Relaxed structures from a DFT study of these cases:
- a Si dangling bond (backed by three N) with added O near the interface of SiO2 on Si3N4
- a Si dangling bond (backed by three N) near the interface of SiO2 on Si3N4

They can include metastable forms and reference structures, such as a clean host or a free molecule. Learned potentials proposed many of the starting structures, and made any amorphous part.

A periodic cell (H10N81O76Si97, charge -1), relaxed in HSE06:
264
Lattice="11.3 0 0 0 11.3 0 0.0291 0.0511 25.4063" pbc="T T T"
O 6.308 10.141 0.141
Si 6.872 8.622 0.247
Si 3.222 9.722 0.312
O 10.501 10.583 0.322
O 9.019 5.896 0.357
N 1.799 6.469 0.355
N 10.723 7.863 0.435
Si 9.637 2.25 0.695
O 5.007 5.916 0.787
N 4.2 8.364 0.816
O 11.087 2.946 0.939
N 1.682 9.263 0.879
Si 1.157 2.024 1.061
Si 6.138 4.793 1.082
N 3.784 11.139 1.088
N 8.305 3.096 1.291
Si 3.485 3.832 1.33
Si 5.514 10.907 1.286
Si 10.015 6.611 1.416
N 6.273 1.035 1.616
O 2.563 2.54 1.672
N 5.096 3.511 1.72
N 9.266 0.869 1.82
N 6.633 7.96 1.829
Si 10.626 11.127 1.883
N 11.21 5.505 2.007
Si 1.529 6.132 1.978
Si 7.779 1.597 2.075
N 0.683 0.88 2.209
N 2.719 4.959 2.339
N 7.121 5.28 2.424
Si 5.041 8.413 2.383
Si 1.311 9.191 2.578
Si 5.523 2.154 2.721
Si 8.043 3.892 2.806
N 10.989 9.769 2.846
N 5.212 10.055 2.8
N 9.155 7.106 2.896
Si 3.761 11.019 2.887
Si 7.401 6.919 2.959
H 10.277 9.055 2.954
N 1.48 7.542 3.08
N 7.079 2.546 3.405
Si 10.984 4.615 3.465
H 3.619 6.898 3.479
N 2.39 10.181 3.508
N 4.312 1.266 3.628
N 0.879 3.416 3.734
N 9.495 3.841 3.737
N 4.412 7.482 3.69
Si 0.712 1.684 3.831
Si 2.382 4.232 3.853
H 9.738 1.878 4.118
N 10.468 1.26 4.437
Si 9.659 6.714 4.538
N 11.165 5.993 4.639
N 6.826 7.371 4.573
N 2.417 5.66 4.727
Si 1.348 6.914 4.733
N 1.967 1.131 4.893
N 3.43 3.518 4.994
Si 3.528 1.855 5.109
N 8.44 5.551 5.101
Si 1.9 10.706 5.104
H 7.403 2.466 5.197
Si 5.246 7.197 5.168
Si 9.029 4.016 5.462
N 0.334 10.396 5.665
Si 10.29 0.289 5.778
N 9.266 7.773 5.842
N 8.055 2.709 5.948
Si 7.788 6.844 5.92
Si 3.305 4.985 5.968
N 4.868 5.653 6.016
N 1.863 7.691 6.209
N 3.082 10.131 6.231
N 8.925 10.667 6.265
H 10.83 5.007 6.388
H 5.556 10.659 6.41
N 5.071 8.265 6.551
N 4.184 1.523 6.675
N 10.172 4.287 6.653
Si 3.363 8.511 6.798
Si 9.298 9.072 6.907
Si 4.289 11.121 6.969
N 10.744 0.835 7.303
N 2.277 5.164 7.369
Si 5.795 5.262 7.433
N 7.001 6.542 7.382
Si 0.36 10.621 7.379
Si 7.473 2.476 7.546
N 6.066 3.533 7.641
N 7.689 9.155 7.717
Si 7.979 10.886 7.738
Si 1.826 6.79 7.752
N 6.792 0.859 7.905
Si 6.339 8.119 7.863
N 10.762 9.273 7.947
N 1.639 0.196 8.13
Si 4.683 2.54 8.086
N 0.592 3.139 8.268
Si 10.257 3.788 8.258
N 3.175 7.68 8.316
Si 0.536 1.479 8.406
N 8.934 2.685 8.475
Si 1.954 4.058 8.632
N 4.22 10.839 8.69
N 4.912 5.537 8.849
N 3.271 3.084 8.867
N 0.595 6.956 8.94
Si 5.668 0.359 9.233
N 8.88 11.153 9.171
Si 0.228 8.596 9.319
Si 4.304 7.012 9.438
Si 2.596 10.96 9.428
N 5.613 8.147 9.455
Si 9.406 1.452 9.571
N 10.239 4.829 9.578
H 5.323 5.013 9.613
N 5.095 1.849 9.701
H 9.387 5.356 9.845
N 1.708 9.547 9.863
N 11.086 1.246 9.959
N 1.712 4.823 10.157
Si 0.235 5.732 10.203
N 6.477 10.634 10.288
Si 3.564 2.297 10.404
N 2.409 0.997 10.651
O 8.83 6.908 10.671
Si 8.065 11.16 10.665
Si 5.889 9.12 10.842
N 10.931 8.69 10.908
N 8.436 1.563 10.961
N 3.861 6.497 11.025
Si 2.922 5.027 11.345
Si 0.655 0.851 11.358
Si 1.177 9.209 11.462
Si 9.898 7.474 11.634
N 3.667 3.474 11.701
N 11.206 6.262 11.825
O 7.031 8.746 11.95
N 4.48 9.173 11.899
N 8.718 10.76 12.224
Si 3.765 7.642 12.308
N 0.967 10.685 12.268
N 2.057 8.036 12.418
Si 9.084 1.173 12.471
N 10.79 1.592 12.58
O 2.255 5.435 12.781
O 5.6 4.736 12.928
Si 1.153 6.63 12.914
Si 7.462 9.932 12.995
N 6.107 11.062 13.028
Si 4.529 3.532 13.238
N 9.567 8.132 13.225
Si 4.633 10.237 13.296
H 10.143 8.952 13.372
O 3.288 11.12 13.513
O 5.412 2.241 13.587
O 8.048 1.648 13.655
N 4.663 7.055 13.743
Si 1.723 10.752 13.782
Si 6.52 1.147 13.94
Si 6.009 5.96 13.902
O 7.445 6.743 13.939
Si 0.12 1.883 14.114
O 1.165 3.103 14.207
O 0.847 6.898 14.505
Si 8.439 7.937 14.474
O 0.96 0.589 14.605
O 3.597 3.724 14.601
N 7.599 9.446 14.647
O 1.524 9.454 14.693
N 4.873 9.549 14.886
O 10.255 2.131 15.188
Si 4.532 7.923 15.227
O 6.162 5.152 15.319
Si 2.246 3.296 15.407
Si 1.544 8.033 15.437
O 6.415 0.537 15.459
Si 6.314 10.194 15.606
O 3.063 7.647 15.82
O 9.161 7.77 15.919
O 2.431 1.886 16.247
O 5.632 7.404 16.331
O 1.55 4.371 16.459
Si 6.341 5.978 16.689
Si 10.257 1.981 16.783
O 10.523 5.8 16.827
O 0.844 8.243 16.877
O 8.772 1.542 17.172
Si 9.317 6.806 17.194
O 6.182 9.976 17.227
O 0.104 0.967 17.276
O 7.843 6.113 17.289
Si 1.709 0.903 17.366
Si 0.224 4.667 17.383
O 10.591 3.367 17.503
O 1.986 10.582 17.494
O 5.514 5.143 17.762
Si 1.236 9.253 18.089
O 4.714 2.803 18.387
Si 7.998 1.786 18.553
O 7.307 3.25 18.606
O 9.664 7.522 18.629
Si 5.859 10.773 18.6
O 6.861 0.702 18.721
O 2.29 1.576 18.727
Si 5.836 3.919 18.74
O 11.113 9.696 18.736
O 4.408 0.171 18.752
O 0.596 5.076 18.889
Si 3.853 1.648 19.126
O 2.11 8.403 19.193
Si 9.989 8.841 19.528
O 9.072 1.491 19.716
O 8.575 9.576 19.774
O 6.05 9.838 19.919
O 5.763 4.623 20.187
O 3.847 6.561 20.21
Si 0.745 4.962 20.486
Si 2.513 7.466 20.47
O 3.934 2.106 20.673
O 1.848 3.804 20.723
Si 7.38 9.837 20.848
O 1.322 6.432 20.907
O 10.606 8.734 21.042
Si 4.85 5.61 21.079
Si 8.982 0.979 21.245
O 10.662 4.538 21.279
Si 3.142 3.238 21.505
O 7.677 11.317 21.495
O 10.246 0.048 21.617
O 2.879 8.44 21.724
O 8.976 2.395 22.036
O 4.001 4.538 21.956
O 5.795 6.532 21.983
O 7.269 8.706 22.003
Si 10.841 9.938 22.133
O 1.119 10.242 22.366
Si 10.05 3.547 22.451
O 2.668 2.462 22.815
Si 6.813 7.402 22.876
O 11.295 2.687 22.994
Si 2.189 9.19 22.968
O 8.092 6.485 23.278
O 10.136 9.444 23.497
Si 1.414 2.943 23.681
O 9.33 4.33 23.676
O 1.459 4.62 23.751
O 1.277 8.134 23.799
O 3.678 6.544 24.016
O 3.219 9.816 24.064
Si 8.338 5.361 24.434
N 6.115 7.785 24.393
Si 2.543 5.504 24.591
H 9.544 1.826 24.726
O 1.504 1.889 24.907
O 6.929 4.761 25.016
Si 4.711 7.163 25.14
Si 9.963 9.261 25.09
O 3.355 4.235 25.188
Si 1.078 7.986 25.392
O 8.444 8.881 25.351

A periodic cell (H10N81O76Si97, charge -1), relaxed in HSE06:
264
Lattice="11.3 0 0 0 11.3 0 0.0291 0.0511 25.4063" pbc="T T T"
O 6.31 10.139 0.139
Si 6.874 8.62 0.246
Si 3.225 9.72 0.311
O 10.503 10.581 0.319
O 9.021 5.895 0.354
N 1.799 6.466 0.353
N 10.725 7.861 0.432
Si 9.638 2.251 0.695
O 5.011 5.912 0.784
N 4.202 8.361 0.813
O 11.091 2.944 0.935
N 1.685 9.261 0.876
Si 1.16 2.021 1.059
Si 6.143 4.789 1.082
N 3.787 11.137 1.086
N 8.31 3.098 1.297
Si 3.488 3.829 1.329
Si 5.517 10.906 1.286
Si 10.017 6.609 1.415
N 6.276 1.034 1.616
O 2.567 2.537 1.669
N 5.099 3.508 1.719
N 9.268 0.867 1.815
N 6.635 7.957 1.826
Si 10.627 11.126 1.881
N 11.21 5.502 2.007
Si 1.529 6.128 1.977
Si 7.782 1.598 2.077
N 0.685 0.878 2.206
N 2.72 4.956 2.337
N 7.123 5.278 2.424
Si 5.043 8.411 2.38
Si 1.313 9.188 2.577
Si 5.525 2.151 2.722
Si 8.047 3.892 2.816
N 10.99 9.767 2.843
N 5.214 10.052 2.798
N 9.157 7.107 2.892
Si 3.763 11.017 2.886
Si 7.403 6.917 2.957
H 10.278 9.053 2.95
N 1.482 7.539 3.077
N 7.08 2.543 3.406
Si 10.985 4.613 3.469
H 3.618 6.898 3.474
N 2.392 10.178 3.507
N 4.314 1.262 3.626
N 0.881 3.414 3.732
N 9.499 3.839 3.746
N 4.413 7.48 3.685
Si 0.712 1.683 3.828
Si 2.385 4.23 3.851
H 9.745 1.895 4.128
N 10.466 1.258 4.428
Si 9.66 6.713 4.534
N 11.166 5.995 4.637
N 6.827 7.374 4.57
N 2.419 5.657 4.725
Si 1.351 6.911 4.732
N 1.968 1.129 4.89
N 3.434 3.516 4.99
Si 3.529 1.853 5.107
N 8.437 5.551 5.091
Si 1.898 10.705 5.101
H 7.41 2.468 5.201
Si 5.247 7.196 5.162
Si 9.038 4.022 5.48
N 0.331 10.394 5.661
Si 10.284 0.29 5.771
N 9.266 7.774 5.838
Si 7.789 6.842 5.915
N 8.06 2.71 5.952
Si 3.307 4.982 5.966
N 4.87 5.655 6.013
N 1.87 7.688 6.206
N 3.08 10.133 6.231
N 8.919 10.666 6.259
H 10.792 5.054 6.431
H 5.553 10.657 6.419
N 5.072 8.27 6.542
N 4.183 1.522 6.673
N 10.152 4.315 6.685
Si 3.364 8.512 6.792
Si 9.296 9.075 6.897
Si 4.284 11.122 6.97
N 10.733 0.831 7.297
N 2.289 5.161 7.369
Si 5.798 5.261 7.429
N 7.001 6.548 7.38
Si 0.354 10.627 7.375
Si 7.482 2.484 7.552
N 6.065 3.534 7.637
Si 1.837 6.784 7.75
N 7.694 9.156 7.725
Si 7.981 10.892 7.738
Si 6.336 8.126 7.849
N 6.791 0.861 7.905
N 10.758 9.274 7.944
N 1.627 0.203 8.13
Si 4.682 2.543 8.081
N 0.579 3.144 8.257
Si 10.233 3.864 8.322
N 3.185 7.683 8.313
Si 0.519 1.494 8.393
N 8.933 2.694 8.481
Si 1.941 4.048 8.626
N 4.213 10.841 8.693
N 4.919 5.538 8.848
N 3.267 3.079 8.862
N 0.617 6.958 8.941
Si 5.666 0.365 9.228
N 8.878 11.162 9.174
Si 0.241 8.586 9.298
Si 4.31 7.012 9.432
Si 2.587 10.968 9.424
N 5.621 8.148 9.451
Si 9.4 1.47 9.572
N 10.191 4.909 9.586
H 5.317 5 9.608
N 5.094 1.852 9.699
N 1.693 9.55 9.861
N 11.08 1.249 9.955
N 1.726 4.819 10.155
Si 0.215 5.682 10.17
H 9.043 6.06 10.329
N 6.472 10.643 10.289
Si 3.56 2.296 10.398
N 2.406 0.993 10.657
Si 8.06 11.171 10.662
Si 5.882 9.13 10.833
O 8.755 6.857 10.855
N 10.909 8.667 10.889
N 8.431 1.567 10.967
N 3.872 6.497 11.023
Si 0.649 0.852 11.349
Si 2.932 5.024 11.333
Si 1.167 9.203 11.454
N 3.675 3.472 11.699
Si 9.973 7.467 11.709
N 11.213 6.245 11.829
O 7.038 8.751 11.934
N 4.48 9.173 11.899
N 8.714 10.759 12.224
Si 3.767 7.641 12.302
N 0.947 10.675 12.263
N 2.053 8.031 12.406
Si 9.083 1.175 12.471
N 10.788 1.59 12.58
O 2.271 5.431 12.776
O 5.603 4.737 12.928
Si 1.169 6.617 12.913
Si 7.448 9.942 12.987
N 6.098 11.067 13.028
Si 4.528 3.532 13.235
N 9.576 8.142 13.242
Si 4.624 10.239 13.295
H 10.105 8.998 13.368
O 3.274 11.113 13.507
O 5.414 2.245 13.593
O 8.048 1.644 13.661
N 4.665 7.058 13.742
Si 1.709 10.745 13.774
Si 6.519 1.15 13.942
Si 6.008 5.961 13.902
O 7.449 6.744 13.927
Si 0.119 1.882 14.111
O 1.171 3.097 14.199
O 0.855 6.887 14.502
Si 8.426 7.94 14.483
O 0.952 0.583 14.602
O 3.598 3.726 14.6
N 7.592 9.447 14.638
O 1.513 9.445 14.684
N 4.868 9.551 14.885
O 10.258 2.139 15.188
Si 4.531 7.925 15.226
O 6.17 5.156 15.318
Si 2.247 3.293 15.403
Si 1.542 8.028 15.436
O 6.412 0.536 15.46
Si 6.308 10.196 15.605
O 3.062 7.648 15.819
O 9.151 7.767 15.922
O 2.43 1.882 16.242
O 5.633 7.405 16.328
O 1.546 4.367 16.454
Si 6.339 5.978 16.691
Si 10.257 1.982 16.782
O 10.518 5.797 16.823
O 0.842 8.239 16.874
O 8.772 1.541 17.167
Si 9.315 6.802 17.199
O 6.181 9.973 17.225
O 0.103 0.965 17.271
O 7.84 6.113 17.295
Si 1.709 0.899 17.361
Si 0.222 4.665 17.382
O 10.59 3.366 17.507
O 1.984 10.578 17.487
O 5.508 5.14 17.757
Si 1.236 9.25 18.086
O 4.713 2.8 18.382
Si 7.998 1.785 18.549
O 7.305 3.249 18.6
O 9.665 7.519 18.63
Si 5.859 10.771 18.599
O 4.407 0.168 18.749
O 6.86 0.7 18.715
O 2.29 1.572 18.722
Si 5.833 3.916 18.736
O 11.112 9.694 18.731
O 0.596 5.079 18.886
Si 3.852 1.645 19.122
O 2.11 8.4 19.189
Si 9.99 8.84 19.529
O 9.071 1.49 19.712
O 8.575 9.573 19.771
O 6.051 9.836 19.917
O 5.763 4.622 20.182
O 3.848 6.56 20.207
Si 0.746 4.961 20.483
Si 2.514 7.466 20.468
O 3.934 2.104 20.669
O 1.85 3.804 20.716
Si 7.381 9.835 20.847
O 1.323 6.431 20.905
O 10.609 8.734 21.041
Si 4.85 5.609 21.077
Si 8.983 0.978 21.242
O 10.664 4.536 21.275
Si 3.142 3.237 21.502
O 7.678 11.316 21.491
O 10.248 0.046 21.612
O 2.88 8.441 21.721
O 8.977 2.394 22.032
O 4.002 4.536 21.952
O 5.797 6.531 21.979
O 7.271 8.703 22.001
Si 10.843 9.937 22.133
Si 10.052 3.546 22.45
O 1.121 10.242 22.364
O 2.668 2.459 22.809
Si 6.815 7.399 22.875
O 11.297 2.685 22.99
Si 2.191 9.189 22.967
O 8.093 6.481 23.275
O 10.138 9.443 23.495
Si 1.416 2.94 23.68
O 9.332 4.329 23.672
O 1.462 4.617 23.747
O 1.279 8.133 23.797
O 3.68 6.541 24.014
O 3.221 9.815 24.062
Si 8.34 5.358 24.433
N 6.116 7.783 24.391
Si 2.544 5.501 24.591
H 9.541 1.831 24.725
O 1.508 1.885 24.903
O 6.933 4.756 25.015
Si 4.714 7.159 25.139
Si 9.965 9.259 25.089
O 3.357 4.232 25.186
O 8.445 8.879 25.345
Si 1.08 7.984 25.391

A periodic cell (H10N81O76Si97, charge +1), relaxed in HSE06:
264
Lattice="11.3 0 0 0 11.3 0 0.0291 0.0511 25.4063" pbc="T T T"
O 6.312 10.134 0.144
Si 6.876 8.615 0.242
N 1.806 6.473 0.338
Si 3.219 9.723 0.301
O 10.501 10.582 0.318
O 9.004 5.895 0.375
N 10.725 7.867 0.441
Si 9.646 2.241 0.68
O 4.997 5.925 0.801
N 4.201 8.364 0.816
N 1.681 9.264 0.875
O 11.081 2.952 0.958
Si 1.155 2.03 1.059
Si 6.122 4.795 1.073
N 3.78 11.136 1.091
N 8.297 3.072 1.259
Si 3.485 3.83 1.319
Si 5.508 10.896 1.28
Si 10.02 6.611 1.404
N 6.263 1.026 1.614
O 2.554 2.549 1.687
N 5.093 3.508 1.725
N 9.276 0.868 1.845
N 6.641 7.96 1.842
Si 10.633 11.117 1.868
N 11.222 5.517 1.995
Si 1.544 6.139 1.954
Si 7.773 1.579 2.051
N 0.674 0.888 2.218
N 2.729 4.968 2.333
N 7.115 5.267 2.426
Si 5.04 8.409 2.372
Si 1.313 9.193 2.566
Si 5.522 2.149 2.716
Si 8.037 3.872 2.755
N 5.208 10.046 2.805
Si 7.408 6.902 2.938
N 9.159 7.067 2.927
H 10.281 9.051 2.929
N 10.991 9.771 2.854
Si 3.762 11.013 2.881
N 1.495 7.544 3.068
N 7.091 2.534 3.396
Si 10.991 4.628 3.433
H 3.676 6.842 3.461
N 2.385 10.184 3.511
N 4.312 1.258 3.631
N 0.878 3.434 3.743
N 9.483 3.878 3.698
N 4.434 7.466 3.694
Si 0.707 1.702 3.821
Si 2.391 4.237 3.834
H 9.692 1.582 3.88
N 10.465 1.316 4.466
N 11.189 5.993 4.645
Si 9.687 6.716 4.563
N 6.86 7.261 4.604
N 2.437 5.662 4.725
Si 1.371 6.917 4.7
N 1.953 1.146 4.902
N 3.436 3.514 4.983
Si 3.528 1.851 5.097
Si 1.891 10.72 5.089
H 7.397 2.413 5.214
Si 5.255 7.156 5.165
N 8.542 5.519 5.274
Si 9.053 3.914 5.394
N 0.329 10.404 5.673
Si 10.286 0.303 5.77
N 9.268 7.788 5.856
N 8.054 2.671 5.961
Si 3.316 4.965 5.951
N 4.871 5.645 6.041
Si 7.815 6.833 5.98
H 11.027 4.766 6.216
N 1.873 7.699 6.187
N 3.078 10.148 6.231
N 8.918 10.688 6.266
N 10.289 4.147 6.548
N 5.071 8.25 6.546
H 5.555 10.648 6.455
N 4.184 1.531 6.677
Si 3.358 8.532 6.771
Si 9.29 9.099 6.898
Si 4.278 11.133 6.981
N 10.737 0.858 7.3
N 2.27 5.153 7.354
N 6.999 6.557 7.43
Si 0.358 10.637 7.373
Si 5.793 5.27 7.462
Si 7.463 2.499 7.562
N 6.066 3.546 7.66
Si 1.848 6.787 7.698
N 7.69 9.175 7.732
Si 7.979 10.911 7.745
N 6.798 0.886 7.921
Si 6.335 8.142 7.878
N 10.751 9.292 7.948
N 1.631 0.209 8.138
Si 4.676 2.54 8.088
Si 10.268 3.856 8.218
N 0.566 3.171 8.298
N 3.177 7.68 8.3
Si 0.528 1.485 8.404
N 8.958 2.766 8.5
Si 1.969 4.078 8.644
N 4.208 10.851 8.703
N 3.256 3.076 8.87
N 4.894 5.54 8.867
N 0.632 6.978 8.924
Si 5.661 0.374 9.243
N 8.888 11.195 9.173
N 10.241 5.109 9.348
Si 0.235 8.638 9.305
Si 2.59 10.979 9.44
Si 4.303 7.021 9.455
N 5.605 8.164 9.465
Si 9.414 1.489 9.586
H 5.28 5.001 9.633
N 5.089 1.863 9.706
N 1.684 9.557 9.862
N 11.097 1.293 9.963
N 1.72 4.832 10.166
Si 0.276 5.756 10.182
H 8.945 6.195 10.262
N 6.481 10.648 10.279
Si 3.562 2.302 10.422
N 2.402 1.002 10.663
Si 8.059 11.193 10.672
O 8.707 6.932 10.853
N 10.904 8.672 10.886
Si 5.871 9.149 10.857
N 8.439 1.594 10.966
N 3.853 6.507 11.034
Si 0.648 0.869 11.381
Si 2.937 5.028 11.364
Si 1.164 9.213 11.469
N 3.665 3.479 11.709
Si 9.944 7.503 11.716
N 11.181 6.246 11.803
O 7.032 8.771 11.941
N 4.461 9.19 11.902
N 8.706 10.78 12.224
Si 3.761 7.655 12.321
N 0.944 10.683 12.264
N 2.03 8.018 12.388
Si 9.078 1.194 12.487
N 10.787 1.61 12.583
O 2.228 5.421 12.778
O 5.576 4.754 12.927
Si 1.147 6.62 12.928
Si 7.439 9.96 13.004
N 6.089 11.084 13.022
N 9.566 8.149 13.249
Si 4.52 3.543 13.266
Si 4.618 10.256 13.314
H 10.123 8.981 13.41
O 3.262 11.127 13.505
O 5.405 2.254 13.596
O 8.034 1.663 13.656
N 4.645 7.07 13.744
Si 1.704 10.754 13.791
Si 5.994 5.972 13.91
O 7.432 6.761 13.904
Si 6.508 1.16 13.955
Si 0.109 1.894 14.134
O 1.165 3.102 14.207
O 0.824 6.897 14.499
Si 8.406 7.943 14.497
O 0.929 0.581 14.604
O 3.581 3.738 14.61
N 7.583 9.457 14.644
O 1.507 9.432 14.66
N 4.861 9.559 14.889
O 10.235 2.139 15.19
Si 4.515 7.934 15.24
O 6.164 5.166 15.315
Si 2.232 3.297 15.428
Si 1.522 8.032 15.45
O 6.405 0.539 15.462
Si 6.298 10.201 15.63
O 3.042 7.645 15.813
O 9.141 7.762 15.919
O 2.415 1.88 16.243
O 5.625 7.409 16.321
O 1.531 4.375 16.463
Si 6.327 5.979 16.701
Si 10.236 1.984 16.793
O 10.511 5.806 16.828
O 0.818 8.253 16.874
O 8.752 1.539 17.172
Si 9.305 6.805 17.21
O 6.164 9.974 17.238
O 0.089 0.97 17.267
O 7.827 6.119 17.296
Si 1.693 0.902 17.376
Si 0.205 4.669 17.397
O 10.57 3.372 17.504
O 1.969 10.581 17.484
O 5.487 5.139 17.752
Si 1.219 9.259 18.096
O 4.693 2.8 18.378
Si 7.978 1.789 18.556
O 7.285 3.253 18.593
O 9.652 7.53 18.631
Si 5.84 10.774 18.618
O 6.842 0.702 18.72
O 2.273 1.578 18.73
Si 5.813 3.915 18.737
O 11.097 9.705 18.735
O 4.387 0.168 18.754
O 0.577 5.078 18.899
Si 3.838 1.647 19.128
O 2.095 8.399 19.185
Si 9.975 8.85 19.534
O 9.051 1.502 19.72
O 8.561 9.58 19.779
O 6.035 9.836 19.931
O 5.744 4.623 20.18
O 3.841 6.567 20.213
Si 0.735 4.965 20.497
Si 2.504 7.468 20.467
O 3.927 2.109 20.673
O 1.835 3.805 20.733
O 1.315 6.435 20.913
Si 7.367 9.842 20.855
O 10.601 8.744 21.043
Si 4.84 5.611 21.079
Si 8.963 0.986 21.248
O 10.653 4.543 21.296
Si 3.135 3.24 21.506
O 7.662 11.321 21.502
O 10.231 0.058 21.62
O 2.869 8.452 21.715
O 8.959 2.401 22.045
O 3.989 4.542 21.961
O 5.794 6.524 21.988
O 7.265 8.708 22.012
Si 10.832 9.95 22.128
O 1.107 10.259 22.373
Si 10.039 3.546 22.456
O 2.664 2.458 22.816
Si 6.814 7.397 22.869
O 11.28 2.679 23.004
Si 2.181 9.203 22.955
O 8.095 6.485 23.285
O 10.126 9.445 23.493
Si 1.406 2.936 23.67
O 9.33 4.319 23.701
O 1.452 4.613 23.754
O 1.271 8.144 23.791
O 3.683 6.542 24.008
O 3.216 9.815 24.061
Si 8.335 5.359 24.433
N 6.121 7.775 24.399
Si 2.546 5.499 24.57
H 9.574 1.779 24.725
O 1.499 1.891 24.911
O 6.923 4.765 25.023
Si 4.71 7.161 25.131
Si 9.961 9.259 25.078
O 3.362 4.236 25.182
Si 1.078 7.988 25.377
O 8.45 8.878 25.378
